Relaxed surfaces of RbIn2As2 (P63/mmc)

Miller indices refer to the conventional cell with roughly a = 4.2 Å, c = 20.4 Å. A slab's termination, or an adsorbate's site, needn't be the most stable one. Unless it was free, the lattice is the bulk crystal's, which may come from another functional.

A (11-26) slab (24 As, 24 In and 12 Rb atoms), relaxed in r2SCAN+rVV10 with the first 20 atoms held:
60
Lattice="7.4106 0 0 0 23.3092 0 0 0 25.6722" pbc="T T F"
As 1.235 11.366 11.521
As 2.47 23.021 11.521
In 1.235 4.093 11.849
In 2.47 15.748 11.849
Rb 0 8.121 11.943
Rb 3.705 19.775 11.943
In 4.94 0.494 12.037
In 6.176 12.148 12.037
As 6.176 4.875 12.365
As 4.94 16.53 12.365
As 4.94 10.188 13.307
As 6.176 21.843 13.307
In 4.94 2.915 13.635
In 6.176 14.569 13.635
Rb 3.705 6.943 13.729
Rb 0 18.597 13.729
In 2.47 10.97 13.823
In 1.235 22.625 13.823
As 2.47 3.697 14.151
As 1.235 15.352 14.151
As 2.433 2.326 7.871
As 6.125 4.971 7.933
As 1.273 13.98 7.871
As 4.991 16.626 7.933
Rb 0.243 10.871 8.184
Rb 3.463 22.526 8.184
In 4.935 2.67 8.556
In 6.181 14.325 8.556
In 1.187 4.458 8.734
In 2.518 16.113 8.734
As 6.2 0.677 9.589
As 4.916 12.331 9.589
In 4.882 5.316 10.218
Rb 3.699 9.347 10.216
In 6.234 16.971 10.218
Rb 0.006 21.002 10.216
In 1.192 1.681 10.285
In 2.513 13.336 10.285
As 2.41 6.144 10.402
As 1.296 17.798 10.402
As 1.296 8.92 15.27
As 2.41 20.574 15.27
In 1.192 1.727 15.388
In 2.513 13.382 15.388
Rb 0.006 5.716 15.456
In 6.234 9.747 15.455
Rb 3.699 17.371 15.456
In 4.882 21.401 15.455
As 6.2 2.732 16.084
As 4.916 14.387 16.084
In 2.518 10.605 16.939
In 1.187 22.26 16.939
In 4.935 0.738 17.116
In 6.181 12.393 17.116
Rb 3.463 4.192 17.488
Rb 0.243 15.847 17.488
As 4.991 10.092 17.739
As 6.125 21.746 17.739
As 2.433 1.083 17.801
As 1.273 12.737 17.801
